Relaxed point defects in Te4Ca2SnSr (R-3m)

Each is one defect in a periodic cell, named by the atoms that it adds and removes. Nearby atoms may have rearranged, and its site needn't be the most stable one. Unless it was free, the lattice is the bulk crystal's, which may come from another functional.

Ca in place of one Te atom (Ca29Sn14Sr14Te55, charge +2), relaxed in r2SCAN+rVV10:
112
Lattice="-2.2738 -11.8149 0 -11.3689 -3.9383 0 -2.2738 -1.3128 -29.7326" pbc="T T T"
Te -9.157 -13.175 -29.683
Te -13.645 -13.049 -29.689
Te -11.308 -9.226 -29.693
Te -6.838 -9.149 -29.688
Te -9.078 -5.258 -29.69
Te -4.577 -5.282 -29.685
Sn -13.598 -7.458 -28.094
Sn -13.951 -15.923 -28.026
Sn -6.515 -12.016 -28.035
Sn -9.075 -7.871 -27.826
Sn -4.55 -7.88 -27.812
Sn -6.816 -3.945 -27.813
Sn -11.367 -11.803 -27.706
Te -11.382 -14.433 -26.124
Te -4.57 -10.553 -26.131
Te -13.651 -10.499 -26.111
Te -9.105 -10.485 -26.116
Te -6.839 -6.561 -26.059
Te -11.431 -6.529 -26.132
Te -4.488 -2.603 -26.147
Ca -13.63 -13.117 -24.24
Ca -9.11 -13.109 -24.248
Ca -11.381 -9.205 -24.237
Ca -6.854 -9.205 -24.209
Ca -4.523 -5.265 -24.215
Ca -9.108 -5.219 -24.214
Ca -2.279 -1.313 -24.182
Te -13.644 -15.746 -22.472
Te -11.368 -11.814 -22.47
Te -6.831 -11.819 -22.472
Te -13.643 -7.88 -22.467
Te -9.112 -7.861 -22.487
Te -4.557 -7.893 -22.492
Te -6.808 -3.927 -22.497
Sr -6.822 -6.561 -20.455
Sr -11.361 -14.439 -20.444
Sr -13.648 -10.512 -20.442
Sr -9.099 -10.495 -20.442
Sr -4.55 -10.501 -20.441
Sr -11.369 -6.562 -20.438
Sr -4.55 -2.628 -20.437
Te -13.642 -13.135 -18.481
Te -9.093 -13.124 -18.478
Te -11.373 -9.188 -18.481
Te -6.822 -9.184 -18.483
Te -4.551 -5.256 -18.483
Te -9.091 -5.249 -18.484
Te -2.274 -1.312 -18.479
Ca -13.639 -15.756 -16.667
Ca -11.37 -11.815 -16.669
Ca -6.819 -11.811 -16.668
Ca -9.096 -7.873 -16.669
Ca -4.547 -7.878 -16.668
Ca -6.819 -3.939 -16.668
Ca -2.277 -3.94 -16.668
Te -11.367 -14.441 -14.865
Te -13.641 -10.503 -14.865
Te -9.095 -10.501 -14.868
Te -4.545 -10.5 -14.863
Te -11.371 -6.564 -14.863
Te -6.821 -6.565 -14.864
Te -4.547 -2.623 -14.865
Ca -13.637 -13.126 -13.063
Ca -9.099 -13.124 -13.063
Ca -11.368 -9.188 -13.064
Ca -6.821 -9.193 -13.063
Ca -9.098 -5.256 -13.063
Ca -4.548 -5.252 -13.071
Ca -2.278 -1.308 -13.063
Te -4.544 -7.87 -11.253
Te -6.819 -3.945 -11.258
Te -2.283 -3.937 -11.257
Te -13.644 -15.752 -11.248
Te -11.37 -11.806 -11.242
Te -6.83 -11.818 -11.243
Te -9.092 -7.885 -11.245
Sr -11.353 -14.441 -9.302
Sr -9.097 -10.505 -9.269
Sr -4.556 -10.489 -9.302
Sr -11.378 -6.579 -9.302
Sr -6.81 -6.566 -9.284
Sr -2.279 -6.548 -9.284
Sr -4.558 -2.637 -9.285
Te -13.623 -13.121 -7.283
Te -9.101 -5.27 -7.28
Te -2.287 -1.301 -7.284
Te -9.085 -13.142 -7.236
Te -11.381 -9.198 -7.237
Te -6.822 -9.181 -7.243
Te -4.548 -5.252 -7.209
Ca -13.641 -15.753 -5.598
Ca -11.351 -11.84 -5.488
Ca -6.81 -11.795 -5.491
Ca -9.116 -7.888 -5.489
Ca -4.503 -7.928 -5.517
Ca -6.882 -3.959 -5.511
Ca -2.252 -3.876 -5.519
Te -4.524 -10.532 -3.651
Te -11.396 -14.453 -3.623
Te -9.093 -10.519 -3.605
Te -6.795 -6.597 -3.618
Te -11.354 -6.535 -3.633
Te -2.266 -6.541 -3.615
Te -4.561 -2.64 -3.608
Ca -13.667 -15.737 -1.775
Sn -9.226 -13.121 -1.766
Sn -6.769 -9.332 -1.777
Sn -11.275 -9.085 -1.78
Sn -2.241 -8.653 -1.652
Sn -8.67 -5.541 -1.678
Sn -4.556 -5.25 -1.675
Sn -2.737 -1.576 -1.638

Ca in place of one Te atom (Ca29Sn14Sr14Te55, charge +4), relaxed in r2SCAN+rVV10:
112
Lattice="-2.2738 -11.8149 0 -11.3689 -3.9383 0 -2.2738 -1.3128 -29.7326" pbc="T T T"
Te -13.643 -13.132 -29.716
Te -11.361 -9.169 -29.654
Te -6.833 -9.208 -29.646
Te -9.089 -5.246 -29.647
Ca -4.563 -2.629 -28.671
Sn -13.688 -15.727 -27.924
Sn -11.345 -11.878 -27.928
Sn -9.095 -7.866 -27.91
Sn -4.499 -7.84 -27.917
Sn -6.808 -11.385 -27.763
Sn -13.262 -8.084 -27.768
Sn -7.205 -4.153 -27.757
Te -11.352 -14.439 -26.019
Te -13.653 -10.482 -26.026
Te -9.089 -10.488 -26.046
Te -4.569 -10.518 -26.021
Te -11.372 -6.55 -26.047
Te -6.825 -6.541 -26.043
Ca -13.643 -13.121 -24.127
Ca -9.24 -13.035 -24.063
Ca -11.371 -9.154 -24.137
Ca -6.855 -9.205 -24.127
Ca -4.548 -5.418 -24.059
Ca -9.065 -5.26 -24.124
Ca -2.13 -1.234 -24.057
Te -6.824 -11.867 -22.49
Te -6.772 -3.907 -22.491
Te -2.317 -3.913 -22.491
Te -13.578 -15.721 -22.388
Te -11.423 -11.764 -22.385
Te -9.097 -7.871 -22.411
Te -4.562 -7.946 -22.385
Sr -9.085 -10.496 -20.354
Sr -11.371 -6.572 -20.356
Sr -6.832 -6.557 -20.354
Sr -4.545 -2.626 -20.356
Sr -11.335 -14.423 -20.332
Sr -13.674 -10.48 -20.33
Sr -4.551 -10.542 -20.329
Te -13.641 -13.128 -18.442
Te -9.077 -13.116 -18.429
Te -11.373 -9.194 -18.442
Te -6.817 -9.191 -18.441
Te -9.097 -5.246 -18.443
Te -4.567 -5.244 -18.432
Te -2.272 -1.337 -18.427
Ca -13.643 -15.754 -16.616
Ca -11.37 -11.815 -16.614
Ca -6.814 -11.812 -16.608
Ca -9.097 -7.876 -16.619
Ca -4.55 -7.879 -16.616
Ca -6.827 -3.936 -16.609
Ca -2.279 -3.948 -16.608
Te -11.372 -14.444 -14.845
Te -9.098 -10.501 -14.847
Te -4.546 -10.501 -14.843
Te -11.371 -6.565 -14.847
Te -6.826 -6.566 -14.846
Te -2.28 -6.569 -14.843
Te -4.55 -2.625 -14.842
Ca -9.099 -13.126 -13.051
Ca -11.372 -9.19 -13.051
Ca -6.823 -9.191 -13.051
Ca -2.276 -1.313 -13.05
Ca -13.641 -13.13 -13.049
Ca -9.099 -5.255 -13.049
Ca -4.554 -5.253 -13.05
Te -13.644 -15.755 -11.245
Te -11.371 -11.815 -11.245
Te -6.822 -11.815 -11.248
Te -9.098 -7.883 -11.247
Te -4.545 -7.88 -11.246
Te -6.828 -3.935 -11.248
Te -2.28 -3.941 -11.247
Sr -11.375 -14.44 -9.314
Sr -9.093 -10.508 -9.314
Sr -4.544 -10.506 -9.315
Sr -11.373 -6.572 -9.318
Sr -6.823 -6.567 -9.326
Sr -2.271 -6.563 -9.313
Sr -4.553 -2.624 -9.316
Te -9.105 -13.14 -7.257
Te -11.35 -9.194 -7.258
Te -6.809 -9.193 -7.269
Te -2.28 -9.18 -7.255
Te -9.098 -5.263 -7.275
Te -4.556 -5.251 -7.273
Te -2.273 -1.318 -7.257
Ca -13.621 -15.75 -5.596
Ca -11.368 -11.818 -5.554
Ca -6.836 -11.811 -5.594
Ca -9.06 -7.886 -5.573
Ca -4.552 -7.853 -5.57
Ca -6.842 -3.961 -5.574
Ca -2.271 -3.968 -5.601
Te -6.813 -6.563 -3.655
Te -11.392 -14.465 -3.636
Te -4.548 -10.552 -3.629
Te -9.073 -10.522 -3.636
Te -11.379 -6.56 -3.64
Te -2.268 -6.541 -3.632
Te -4.501 -2.634 -3.632
Sn -2.272 -1.317 -2.171
Sn -6.791 -9.229 -1.924
Sn -9.157 -5.269 -1.918
Sn -4.513 -5.186 -1.909
Sn -9.132 -13.051 -1.848
Sn -11.427 -9.274 -1.842
Sn -2.186 -9.213 -1.845
Te -6.986 -11.71 -0.066
Te -13.471 -15.658 -0.029
Te -2.277 -4.139 -0.028

Ca in place of one Te atom (Ca29Sn14Sr14Te55, charge -2), relaxed in r2SCAN+rVV10:
112
Lattice="-2.2738 -11.8149 0 -11.3689 -3.9383 0 -2.2738 -1.3128 -29.7326" pbc="T T T"
Sn -13.671 -15.73 -28.637
Sn -13.729 -8.065 -28.505
Sn -7.01 -11.741 -28.436
Sn -11.361 -11.898 -28.004
Sn -4.516 -7.876 -27.954
Sn -9.199 -7.885 -27.903
Sn -6.871 -3.87 -27.923
Ca -2.286 -1.361 -27.154
Te -11.319 -14.403 -26.077
Te -13.71 -10.554 -26.079
Te -9.135 -10.453 -26.097
Te -6.842 -6.565 -26.103
Te -11.314 -6.604 -25.866
Te -4.629 -2.684 -25.855
Te -4.585 -10.499 -25.827
Ca -13.628 -13.148 -24.282
Ca -9.133 -13.081 -24.271
Ca -11.425 -9.245 -24.283
Ca -6.886 -9.185 -24.265
Ca -4.565 -5.318 -24.258
Ca -9.068 -5.209 -24.277
Ca -2.302 -1.316 -23.91
Te -11.395 -11.828 -22.397
Te -9.125 -7.879 -22.419
Te -4.567 -7.9 -22.405
Te -2.299 -4.003 -22.351
Te -6.834 -3.941 -22.406
Te -13.608 -15.748 -22.349
Te -6.888 -11.8 -22.336
Sr -6.842 -6.577 -20.481
Sr -11.354 -14.445 -20.441
Sr -13.672 -10.546 -20.442
Sr -9.14 -10.488 -20.444
Sr -4.564 -10.499 -20.445
Sr -11.372 -6.588 -20.447
Sr -4.582 -2.647 -20.442
Te -2.29 -1.326 -18.453
Te -13.652 -13.15 -18.433
Te -9.107 -13.131 -18.433
Te -11.399 -9.202 -18.43
Te -6.84 -9.193 -18.444
Te -9.104 -5.268 -18.445
Te -4.573 -5.27 -18.443
Ca -13.656 -15.775 -16.678
Ca -11.385 -11.827 -16.666
Ca -6.832 -11.821 -16.679
Ca -9.11 -7.887 -16.673
Ca -4.566 -7.889 -16.674
Ca -6.84 -3.954 -16.674
Ca -2.301 -3.947 -16.676
Te -11.387 -14.455 -14.867
Te -9.108 -10.513 -14.87
Te -4.562 -10.515 -14.874
Te -11.386 -6.577 -14.872
Te -6.837 -6.575 -14.865
Te -2.293 -6.573 -14.868
Te -4.565 -2.633 -14.871
Ca -13.66 -13.138 -13.07
Ca -9.113 -13.136 -13.071
Ca -11.384 -9.199 -13.069
Ca -6.837 -9.2 -13.071
Ca -9.111 -5.265 -13.069
Ca -4.563 -5.258 -13.068
Ca -2.288 -1.323 -13.07
Te -13.653 -15.763 -11.3
Te -11.385 -11.826 -11.304
Te -6.834 -11.822 -11.306
Te -9.111 -7.884 -11.299
Te -4.566 -7.885 -11.304
Te -6.838 -3.944 -11.304
Te -2.288 -3.945 -11.299
Sr -11.373 -14.448 -9.297
Sr -9.108 -10.511 -9.303
Sr -4.554 -10.504 -9.304
Sr -11.385 -6.572 -9.295
Sr -6.834 -6.566 -9.295
Sr -2.285 -6.575 -9.3
Sr -4.562 -2.624 -9.299
Te -13.639 -13.147 -7.356
Te -9.105 -13.125 -7.352
Te -11.379 -9.198 -7.366
Te -6.831 -9.206 -7.373
Te -9.114 -5.254 -7.357
Te -4.545 -5.247 -7.377
Te -2.284 -1.298 -7.355
Ca -4.536 -7.882 -5.553
Ca -13.671 -15.776 -5.475
Ca -11.385 -11.813 -5.537
Ca -6.814 -11.831 -5.505
Ca -9.094 -7.889 -5.543
Ca -6.818 -3.957 -5.54
Ca -2.275 -3.889 -5.518
Te -11.353 -14.44 -3.779
Te -9.102 -10.527 -3.762
Te -4.584 -10.459 -3.793
Te -11.327 -6.619 -3.791
Te -6.777 -6.602 -3.79
Te -2.283 -6.485 -3.801
Te -4.591 -2.656 -3.753
Sn -4.602 -5.22 -2.109
Sn -9.094 -13.172 -1.987
Sn -6.767 -9.217 -1.997
Sn -11.477 -9.146 -2.011
Sn -2.387 -9.44 -1.863
Sn -9.311 -5.216 -1.841
Sn -0.161 -0.09 -0.404
Te -11.337 -11.778 -0.138
Te -6.877 -11.811 -0.112
Te -9.103 -7.89 -0.113
Te -4.618 -7.869 -0.111
Te -2.323 -4.086 -0.079
Te -6.771 -3.919 -0.101

Ca in place of one Te atom (Ca29Sn14Sr14Te55, charge +1, atomic moments summing to 0.4 μB), relaxed in r2SCAN+rVV10:
112
Lattice="-2.2738 -11.8149 0 -11.3689 -3.9383 0 -2.2738 -1.3128 -29.7326" pbc="T T T"
Te -9.18 -13.168 -29.672
Te -13.639 -13.04 -29.698
Te -11.297 -9.235 -29.676
Te -6.831 -9.175 -29.686
Te -9.031 -5.257 -29.667
Te -4.58 -5.287 -29.684
Sn -13.558 -7.21 -28.308
Sn -13.944 -16.073 -28.226
Sn -6.556 -12.123 -28.152
Sn -9.07 -7.906 -27.809
Sn -4.531 -7.927 -27.778
Sn -6.782 -3.908 -27.773
Sn -11.397 -11.807 -27.669
Te -11.463 -6.522 -26.169
Te -11.329 -14.411 -26.078
Te -4.58 -10.56 -26.145
Te -13.67 -10.544 -26.07
Te -9.142 -10.458 -26.086
Te -4.5 -2.614 -26.115
Te -6.839 -6.557 -26.045
Ca -13.647 -13.145 -24.27
Ca -9.098 -13.101 -24.251
Ca -11.409 -9.209 -24.257
Ca -6.837 -9.22 -24.241
Ca -4.523 -5.265 -24.228
Ca -9.115 -5.211 -24.244
Ca -2.29 -1.289 -24.208
Te -13.646 -15.754 -22.464
Te -11.377 -11.814 -22.458
Te -6.83 -11.814 -22.45
Te -13.647 -7.866 -22.465
Te -9.121 -7.86 -22.5
Te -4.56 -7.895 -22.476
Te -6.811 -3.93 -22.484
Sr -11.364 -14.436 -20.459
Sr -13.649 -10.507 -20.461
Sr -9.107 -10.491 -20.462
Sr -11.37 -6.564 -20.454
Sr -6.831 -6.564 -20.474
Sr -4.55 -10.5 -20.449
Sr -4.554 -2.627 -20.45
Te -13.643 -13.13 -18.477
Te -9.096 -13.122 -18.476
Te -11.374 -9.188 -18.478
Te -6.826 -9.184 -18.481
Te -4.553 -5.257 -18.482
Te -9.094 -5.249 -18.481
Te -2.275 -1.314 -18.476
Ca -13.641 -15.754 -16.673
Ca -11.37 -11.814 -16.673
Ca -6.821 -11.811 -16.674
Ca -9.099 -7.873 -16.674
Ca -4.55 -7.878 -16.674
Ca -6.82 -3.938 -16.675
Ca -2.279 -3.94 -16.673
Te -11.369 -14.442 -14.865
Te -9.096 -10.501 -14.867
Te -4.547 -10.501 -14.863
Te -11.371 -6.563 -14.863
Te -6.824 -6.565 -14.865
Te -2.274 -6.567 -14.865
Te -4.547 -2.623 -14.864
Ca -13.638 -13.128 -13.058
Ca -9.098 -13.126 -13.058
Ca -11.368 -9.19 -13.059
Ca -6.821 -9.193 -13.058
Ca -9.098 -5.257 -13.058
Ca -4.549 -5.253 -13.067
Ca -2.278 -1.309 -13.058
Te -4.542 -7.871 -11.255
Te -6.82 -3.947 -11.257
Te -2.28 -3.939 -11.258
Te -13.643 -15.755 -11.25
Te -11.368 -11.811 -11.246
Te -6.829 -11.818 -11.246
Te -9.091 -7.888 -11.247
Sr -11.356 -14.444 -9.286
Sr -9.097 -10.51 -9.254
Sr -4.554 -10.49 -9.289
Sr -11.371 -6.578 -9.287
Sr -6.808 -6.57 -9.27
Sr -2.273 -6.552 -9.271
Sr -4.556 -2.638 -9.275
Te -13.628 -13.12 -7.288
Te -6.823 -9.189 -7.251
Te -9.092 -5.269 -7.284
Te -2.283 -1.302 -7.291
Te -9.081 -13.152 -7.242
Te -11.377 -9.195 -7.236
Te -4.536 -5.253 -7.223
Ca -13.636 -15.754 -5.576
Ca -11.349 -11.847 -5.477
Ca -6.805 -11.803 -5.466
Ca -9.104 -7.879 -5.455
Ca -4.52 -7.923 -5.488
Ca -6.864 -3.979 -5.476
Ca -2.248 -3.864 -5.489
Te -4.515 -10.529 -3.655
Te -11.389 -14.453 -3.625
Te -9.098 -10.528 -3.614
Te -6.776 -6.615 -3.625
Te -11.351 -6.524 -3.627
Te -2.258 -6.536 -3.624
Te -4.566 -2.647 -3.608
Ca -13.676 -15.72 -1.751
Sn -9.225 -13.128 -1.778
Sn -6.77 -9.272 -1.788
Sn -11.284 -9.071 -1.759
Sn -2.227 -8.639 -1.651
Sn -4.538 -5.268 -1.672
Sn -2.734 -1.565 -1.574
Sn -8.691 -5.481 -1.527

Ca in place of one Te atom (Ca29Sn14Sr14Te55, charge +3, atomic moments summing to 0.3 μB), relaxed in r2SCAN+rVV10:
112
Lattice="-2.2738 -11.8149 0 -11.3689 -3.9383 0 -2.2738 -1.3128 -29.7326" pbc="T T T"
Te -13.647 -13.128 -29.716
Te -11.365 -9.193 -29.675
Te -6.817 -9.192 -29.662
Te -9.098 -5.253 -29.665
Ca -4.57 -2.624 -28.509
Sn -11.337 -11.873 -27.958
Sn -9.1 -7.875 -27.953
Sn -13.686 -15.734 -27.944
Sn -4.512 -7.828 -27.944
Sn -6.796 -11.386 -27.713
Sn -13.295 -8.079 -27.687
Sn -7.2 -4.143 -27.699
Te -11.384 -14.443 -26.013
Te -13.631 -10.507 -26.022
Te -9.091 -10.474 -26.046
Te -4.555 -10.493 -26.018
Te -11.349 -6.556 -26.044
Te -6.844 -6.561 -26.041
Ca -4.548 -5.327 -24.155
Ca -2.206 -1.283 -24.151
Ca -13.645 -13.122 -24.127
Ca -9.168 -13.08 -24.145
Ca -11.366 -9.161 -24.144
Ca -6.849 -9.198 -24.134
Ca -9.077 -5.262 -24.132
Te -6.822 -11.856 -22.481
Te -6.787 -3.917 -22.479
Te -2.308 -3.918 -22.479
Te -13.628 -15.748 -22.417
Te -11.383 -11.792 -22.415
Te -9.095 -7.873 -22.402
Te -4.556 -7.891 -22.418
Sr -11.349 -14.434 -20.373
Sr -13.659 -10.486 -20.371
Sr -9.085 -10.504 -20.377
Sr -4.554 -10.522 -20.373
Sr -11.377 -6.569 -20.378
Sr -6.824 -6.554 -20.378
Sr -4.547 -2.626 -20.381
Te -13.643 -13.127 -18.455
Te -9.085 -13.125 -18.44
Te -11.373 -9.192 -18.45
Te -6.819 -9.19 -18.45
Te -9.098 -5.248 -18.449
Te -4.557 -5.246 -18.44
Te -2.275 -1.323 -18.437
Ca -13.642 -15.751 -16.631
Ca -11.371 -11.817 -16.63
Ca -6.818 -11.812 -16.624
Ca -9.097 -7.877 -16.632
Ca -4.548 -7.879 -16.63
Ca -6.824 -3.938 -16.624
Ca -2.277 -3.944 -16.623
Te -9.097 -10.503 -14.85
Te -11.369 -6.563 -14.852
Te -11.371 -14.444 -14.848
Te -4.545 -10.501 -14.849
Te -6.825 -6.567 -14.85
Te -2.278 -6.567 -14.848
Te -4.55 -2.625 -14.847
Ca -13.641 -13.129 -13.05
Ca -9.098 -13.127 -13.051
Ca -11.37 -9.189 -13.053
Ca -6.821 -9.192 -13.052
Ca -9.097 -5.255 -13.05
Ca -4.552 -5.253 -13.051
Ca -2.275 -1.313 -13.052
Te -13.642 -15.756 -11.248
Te -11.371 -11.814 -11.247
Te -6.821 -11.816 -11.248
Te -9.097 -7.883 -11.248
Te -4.546 -7.879 -11.247
Te -6.827 -3.938 -11.247
Te -2.277 -3.94 -11.249
Sr -11.374 -14.44 -9.299
Sr -9.094 -10.509 -9.298
Sr -4.543 -10.507 -9.299
Sr -11.371 -6.57 -9.301
Sr -6.822 -6.566 -9.307
Sr -2.271 -6.564 -9.298
Sr -4.551 -2.625 -9.301
Te -9.1 -13.139 -7.255
Te -11.354 -9.194 -7.258
Te -6.812 -9.193 -7.269
Te -2.277 -9.184 -7.255
Te -9.098 -5.26 -7.271
Te -4.551 -5.249 -7.268
Te -2.273 -1.32 -7.258
Ca -13.629 -15.753 -5.561
Ca -6.828 -11.812 -5.564
Ca -2.265 -3.961 -5.564
Ca -11.365 -11.822 -5.532
Ca -9.067 -7.885 -5.546
Ca -4.55 -7.859 -5.545
Ca -6.838 -3.96 -5.549
Te -6.815 -6.565 -3.656
Te -11.387 -14.473 -3.634
Te -9.072 -10.528 -3.634
Te -4.547 -10.539 -3.625
Te -11.377 -6.563 -3.634
Te -2.262 -6.549 -3.636
Te -4.508 -2.627 -3.626
Sn -2.277 -1.298 -2.109
Sn -6.827 -9.203 -1.864
Sn -9.138 -5.265 -1.862
Sn -4.509 -5.209 -1.88
Sn -9.115 -13.069 -1.839
Sn -11.415 -9.243 -1.832
Sn -2.21 -9.222 -1.833
Te -6.95 -11.733 -0.064
Te -13.498 -15.679 -0.018
Te -2.277 -4.098 -0.02

Ca in place of one Te atom (Ca29Sn14Sr14Te55, charge -1, atomic moments summing to 0.5 μB), relaxed in r2SCAN+rVV10:
112
Lattice="-2.2738 -11.8149 0 -11.3689 -3.9383 0 -2.2738 -1.3128 -29.7326" pbc="T T T"
Sn -13.655 -15.71 -28.689
Sn -7.048 -11.704 -28.409
Sn -13.725 -8.154 -28.424
Sn -11.327 -11.886 -27.99
Sn -9.206 -7.864 -27.887
Sn -4.549 -7.876 -27.927
Sn -6.835 -3.861 -27.912
Ca -2.325 -1.376 -27.197
Te -11.371 -14.431 -26.126
Te -13.71 -10.532 -26.096
Te -9.151 -10.47 -26.114
Te -6.854 -6.568 -26.108
Te -4.591 -10.513 -25.858
Te -11.334 -6.608 -25.894
Te -4.664 -2.696 -25.887
Ca -13.644 -13.147 -24.275
Ca -9.164 -13.107 -24.262
Ca -11.429 -9.236 -24.261
Ca -6.883 -9.195 -24.25
Ca -9.09 -5.223 -24.262
Ca -4.576 -5.314 -24.237
Ca -2.298 -1.312 -23.911
Te -13.611 -15.744 -22.363
Te -11.405 -11.83 -22.414
Te -6.897 -11.809 -22.36
Te -9.13 -7.884 -22.432
Te -4.57 -7.904 -22.419
Te -2.304 -3.998 -22.365
Te -6.848 -3.942 -22.418
Sr -6.846 -6.578 -20.474
Sr -11.359 -14.443 -20.43
Sr -13.675 -10.542 -20.433
Sr -9.142 -10.491 -20.439
Sr -4.569 -10.5 -20.436
Sr -11.373 -6.587 -20.438
Sr -4.587 -2.648 -20.434
Te -6.843 -9.192 -18.454
Te -9.104 -5.267 -18.452
Te -4.576 -5.268 -18.452
Te -2.291 -1.324 -18.462
Te -13.653 -13.147 -18.441
Te -9.107 -13.128 -18.44
Te -11.397 -9.203 -18.44
Ca -13.656 -15.772 -16.677
Ca -11.384 -11.825 -16.665
Ca -6.831 -11.819 -16.677
Ca -9.11 -7.885 -16.672
Ca -4.565 -7.888 -16.673
Ca -6.839 -3.95 -16.671
Ca -2.299 -3.946 -16.676
Te -11.386 -14.452 -14.868
Te -9.106 -10.511 -14.87
Te -4.561 -10.512 -14.873
Te -11.384 -6.576 -14.872
Te -6.835 -6.573 -14.866
Te -2.291 -6.571 -14.869
Te -4.562 -2.63 -14.871
Ca -13.656 -13.136 -13.07
Ca -9.111 -13.136 -13.071
Ca -11.382 -9.198 -13.07
Ca -6.835 -9.198 -13.07
Ca -9.109 -5.263 -13.069
Ca -4.561 -5.257 -13.07
Ca -2.286 -1.32 -13.071
Te -13.652 -15.762 -11.294
Te -11.381 -11.824 -11.295
Te -6.832 -11.823 -11.298
Te -9.109 -7.884 -11.293
Te -4.563 -7.883 -11.298
Te -6.834 -3.945 -11.295
Te -2.288 -3.944 -11.294
Sr -11.369 -14.449 -9.304
Sr -9.104 -10.51 -9.307
Sr -4.553 -10.504 -9.313
Sr -11.383 -6.571 -9.307
Sr -6.833 -6.57 -9.301
Sr -2.282 -6.574 -9.309
Sr -4.558 -2.626 -9.305
Te -11.38 -9.194 -7.352
Te -6.825 -9.207 -7.351
Te -4.544 -5.255 -7.364
Te -13.635 -13.147 -7.349
Te -9.095 -13.125 -7.341
Te -9.115 -5.258 -7.341
Te -2.278 -1.299 -7.34
Ca -11.377 -11.816 -5.555
Ca -9.099 -7.889 -5.55
Ca -4.528 -7.902 -5.554
Ca -6.815 -3.958 -5.553
Ca -13.666 -15.766 -5.499
Ca -6.794 -11.824 -5.504
Ca -2.279 -3.89 -5.538
Te -11.353 -14.441 -3.762
Te -11.331 -6.604 -3.753
Te -6.765 -6.614 -3.778
Te -2.283 -6.474 -3.79
Te -9.097 -10.53 -3.747
Te -4.543 -10.475 -3.728
Te -4.591 -2.66 -3.741
Sn -4.58 -5.225 -2.133
Sn -9.087 -13.178 -2.023
Sn -6.749 -9.236 -2.001
Sn -11.441 -9.098 -2.027
Sn -9.241 -5.243 -1.853
Sn -2.317 -9.319 -1.835
Sn -0.198 -0.112 -0.46
Te -11.343 -11.794 -0.124
Te -6.873 -11.809 -0.1
Te -9.11 -7.905 -0.102
Te -4.625 -7.858 -0.101
Te -2.322 -4.085 -0.068
Te -6.796 -3.918 -0.106
